Relaxed point defects in In3AlP4 (P-43m)

Each is one defect in a periodic cell, named by the atoms that it adds and removes. Nearby atoms may have rearranged, and its site needn't be the most stable one. Unless it was free, the lattice is the bulk crystal's, which may come from another functional.

One interstitial Zn atom (Al12In36P48Zn, charge +2), relaxed in r2SCAN:
97
Lattice="5.7942 11.5883 5.7942 5.7942 5.7942 -11.5883 -5.7942 11.5883 -5.7942" pbc="T T T"
In 2.894 17.383 -14.329
P 4.398 12.956 -12.957
P 4.424 24.566 -12.952
P 1.356 15.965 -12.941
P 4.438 18.784 -12.936
Al 5.796 11.594 -11.573
In 2.899 14.471 -11.562
Al -0.002 17.383 -11.575
Al 5.796 17.368 -11.565
In 2.892 20.28 -11.56
Al 5.786 23.146 -11.591
P 4.41 10.198 -10.214
P 1.366 12.955 -10.199
P -1.408 16.008 -10.211
P 4.401 15.994 -10.197
P 1.376 18.759 -10.203
P 4.407 21.792 -10.195
P 7.146 24.527 -10.186
In 0.017 8.681 -8.697
In 2.912 11.596 -8.689
In 8.687 11.618 -8.679
In 0.032 14.535 -8.734
In 5.79 14.483 -8.686
In 2.894 17.383 -8.688
In 8.671 17.38 -8.691
In -0.001 20.276 -8.69
In 5.788 20.267 -8.692
In 2.893 23.178 -8.69
In 8.689 23.156 -8.681
In 5.777 26.063 -8.688
In 5.762 8.742 -8.64
P 4.421 7.164 -7.182
P 1.406 10.191 -7.192
P 7.198 10.211 -7.168
P -1.393 12.954 -7.155
P 4.424 12.959 -7.175
P 1.38 15.991 -7.166
P 7.173 15.996 -7.18
P 4.416 18.752 -7.177
P 10.193 18.769 -7.186
P 1.383 21.79 -7.184
P 7.175 21.782 -7.179
P 4.411 24.554 -7.17
In 2.916 8.688 -5.791
Zn -2.905 11.589 -5.793
Al 0.097 11.578 -5.79
Al 5.799 11.584 -5.786
In 2.915 14.475 -5.802
In 8.673 14.482 -5.796
In -2.896 14.643 -5.796
Al 0.001 17.387 -5.799
Al 5.789 17.367 -5.797
Al 11.496 17.372 -5.794
In 2.895 20.265 -5.824
In 8.679 20.273 -5.793
Al 5.799 23.167 -5.81
P 1.371 7.183 -4.429
P -1.4 10.216 -4.421
P 4.418 10.2 -4.416
P -4.399 12.958 -4.431
P 1.398 12.978 -4.403
P 7.177 12.968 -4.412
P -1.361 16.031 -4.377
P 4.412 15.988 -4.415
P 10.184 15.988 -4.398
P 1.394 18.76 -4.423
P 7.17 18.758 -4.423
P 4.433 21.762 -4.439
In 2.9 23.182 -3.052
In 2.9 5.826 -2.901
In 2.915 11.583 -2.901
In 0.012 14.481 -2.89
In 5.792 14.475 -2.9
In 2.898 17.361 -2.912
In 8.677 17.391 -2.899
In -0.042 20.229 -2.949
In 0.038 8.64 -2.84
P 1.355 4.445 -1.416
P 4.412 7.181 -1.375
P 1.381 10.22 -1.388
P 4.412 12.967 -1.384
P 1.389 15.997 -1.387
P 7.176 15.999 -1.394
P 4.443 18.73 -1.408
P 1.402 21.806 -1.375
In 2.896 8.691 0
Al 5.787 11.574 -0.021
In 2.897 14.475 -0.003
In 8.69 14.49 -0.023
Al 5.8 17.354 0.004
In 2.899 20.121 -0.002
P 7.144 12.993 1.349
P 1.381 7.185 1.382
P 4.409 10.219 1.387
P 1.38 12.97 1.379
P 4.404 15.997 1.384
In 5.779 14.483 2.893

One interstitial Zn atom (Al12In36P48Zn), loosely relaxed in r2SCAN:
97
Lattice="5.7942 11.5883 5.7942 5.7942 5.7942 -11.5883 -5.7942 11.5883 -5.7942" pbc="T T T"
P 1.398 18.792 -15.981
In 2.906 11.586 -14.474
In 0 14.495 -14.483
In 2.9 17.386 -14.371
P 4.404 24.553 -12.959
P 4.396 12.967 -12.945
P 1.36 15.991 -12.931
P 4.434 18.792 -12.932
Al 5.795 5.796 -11.585
In 2.907 8.698 -11.582
Al 0.024 11.591 -11.609
Al 5.775 11.595 -11.57
In 2.904 14.486 -11.57
Al -0.012 17.401 -11.577
In 2.885 20.301 -11.577
Al 5.78 23.16 -11.588
P 4.394 10.221 -10.194
P 1.395 12.968 -10.224
P 7.172 12.98 -10.209
P -1.397 16.028 -10.225
P 4.414 16.012 -10.2
P 1.381 18.776 -10.206
P 4.403 21.799 -10.192
P 7.153 24.529 -10.191
In 2.9 5.815 -8.69
In 0.005 8.698 -8.696
In 5.77 8.724 -8.651
In 2.898 11.606 -8.69
In 8.674 11.606 -8.672
In 0.023 14.521 -8.745
In 5.793 14.491 -8.686
In 2.905 17.402 -8.694
In 5.799 20.285 -8.69
In 2.896 23.196 -8.69
P 4.401 7.184 -7.16
P 1.387 10.214 -7.186
P 7.169 10.232 -7.154
P -1.39 13.003 -7.201
P 4.415 12.977 -7.171
P 1.395 16.015 -7.201
P 7.185 16.008 -7.18
P 4.427 18.769 -7.178
P 1.382 21.804 -7.186
P 7.192 21.788 -7.184
P 4.42 24.567 -7.173
In 2.906 2.917 -5.81
Al 0.018 5.779 -5.797
In 2.898 8.698 -5.796
Zn -2.892 11.589 -5.797
Al 0.005 11.589 -5.803
Al 5.791 11.603 -5.779
In 2.891 14.494 -5.811
In 8.695 14.491 -5.791
In -2.894 14.606 -5.796
Al 0.015 17.385 -5.816
Al 5.798 17.381 -5.796
In 2.899 20.277 -5.817
P 4.438 21.785 -4.455
P 1.382 7.185 -4.434
P -1.389 10.188 -4.391
P 4.403 10.217 -4.41
P 1.37 12.983 -4.424
P 7.176 12.988 -4.41
P -1.364 16.047 -4.39
P 4.411 15.995 -4.424
P 10.205 16.012 -4.405
P 1.397 18.754 -4.446
P 7.176 18.773 -4.42
In 2.9 23.186 -3.016
In -0.003 2.908 -2.899
In 2.897 5.816 -2.918
In 0.012 8.653 -2.867
In 5.788 8.698 -2.9
In 2.887 11.599 -2.902
In 0.004 14.495 -2.896
In 5.795 14.495 -2.898
In 2.898 17.376 -2.919
In -0.008 20.237 -2.927
P 1.361 4.456 -1.4
P 4.41 7.18 -1.384
P 1.383 10.219 -1.383
P 4.406 12.979 -1.392
P 1.389 16.01 -1.386
P 7.188 16.006 -1.398
P 4.44 18.73 -1.406
P 1.395 21.782 -1.408
In 2.896 8.696 -0.004
Al 0.016 11.59 0.016
Al 5.78 11.588 -0.017
In 2.901 14.49 -0.003
In 2.9 20.161 -0.006
P 7.152 12.999 1.343
P 4.41 10.213 1.38
P 1.392 12.982 1.387
P 4.41 16.009 1.379
In 2.907 11.597 2.898
P 4.425 12.978 4.416

One interstitial Zn atom (Al12In36P48Zn, charge +1, atomic moments summing to 0.5 μB), relaxed in r2SCAN:
97
Lattice="5.7942 11.5883 5.7942 5.7942 5.7942 -11.5883 -5.7942 11.5883 -5.7942" pbc="T T T"
In 2.902 11.578 -14.476
In 2.896 17.388 -14.349
P 4.401 12.965 -12.955
P 4.415 24.562 -12.955
P 1.357 15.981 -12.935
P 4.435 18.791 -12.931
In 2.894 8.696 -11.583
Al 5.784 11.597 -11.572
In 2.902 14.479 -11.567
Al -0.011 17.392 -11.574
Al 5.802 17.377 -11.569
In 2.887 20.293 -11.567
Al 5.783 23.155 -11.59
P 4.405 10.211 -10.203
P 1.38 12.963 -10.211
P 7.172 12.982 -10.207
P -1.402 16.019 -10.216
P 4.407 16.004 -10.199
P 1.375 18.769 -10.204
P 4.406 21.798 -10.194
P 7.149 24.53 -10.187
In 2.892 5.809 -8.689
In 0.013 8.691 -8.695
In 2.906 11.602 -8.691
In 8.68 11.615 -8.675
In 0.024 14.525 -8.736
In 5.792 14.49 -8.685
In 2.898 17.394 -8.692
In 8.686 17.386 -8.692
In 5.794 20.277 -8.692
In 2.894 23.188 -8.689
In 5.785 26.076 -8.689
In 5.77 8.73 -8.647
P 4.411 7.178 -7.169
P 1.397 10.205 -7.187
P 7.181 10.224 -7.162
P -1.392 12.976 -7.174
P 4.418 12.97 -7.173
P 1.385 16.005 -7.184
P 7.179 16.004 -7.179
P 4.422 18.761 -7.179
P 10.2 18.772 -7.178
P 1.383 21.798 -7.183
P 7.182 21.789 -7.183
P 4.416 24.56 -7.173
In 2.902 2.911 -5.815
In 2.905 8.695 -5.79
Zn -2.897 11.596 -5.797
Al 0.059 11.587 -5.793
Al 5.794 11.595 -5.783
In 2.904 14.489 -5.806
In 8.683 14.488 -5.793
In -2.896 14.626 -5.795
Al 0.008 17.389 -5.807
Al 5.795 17.377 -5.796
Al 11.536 17.38 -5.795
In 2.898 20.271 -5.82
Al 5.808 23.174 -5.811
P 1.373 7.186 -4.427
P -1.396 10.206 -4.408
P 4.41 10.212 -4.411
P -4.397 12.975 -4.416
P 1.39 12.985 -4.411
P 7.175 12.98 -4.409
P -1.363 16.042 -4.383
P 4.413 15.996 -4.419
P 10.194 16.002 -4.403
P 1.392 18.76 -4.432
P 7.174 18.766 -4.42
P 4.435 21.774 -4.445
In 2.9 23.187 -3.034
In 2.898 5.824 -2.907
In 0.021 8.654 -2.857
In 5.79 8.696 -2.897
In 2.9 11.591 -2.898
In 0.004 14.487 -2.895
In 5.792 14.486 -2.898
In 2.895 17.369 -2.915
In -0.023 20.239 -2.933
P 1.356 4.452 -1.409
P 4.411 7.185 -1.378
P 1.38 10.219 -1.383
P 4.409 12.974 -1.386
P 1.385 16.002 -1.387
P 7.178 16.005 -1.395
P 4.44 18.731 -1.408
P 1.402 21.796 -1.389
In 2.895 8.696 0.001
Al 5.783 11.581 -0.017
In 2.898 14.485 -0.002
Al 5.804 17.364 0.002
In 2.9 20.143 -0.002
P 7.149 12.999 1.343
P 4.41 10.216 1.384
P 1.385 12.976 1.381
P 4.41 16.002 1.383
In 5.787 14.487 2.897
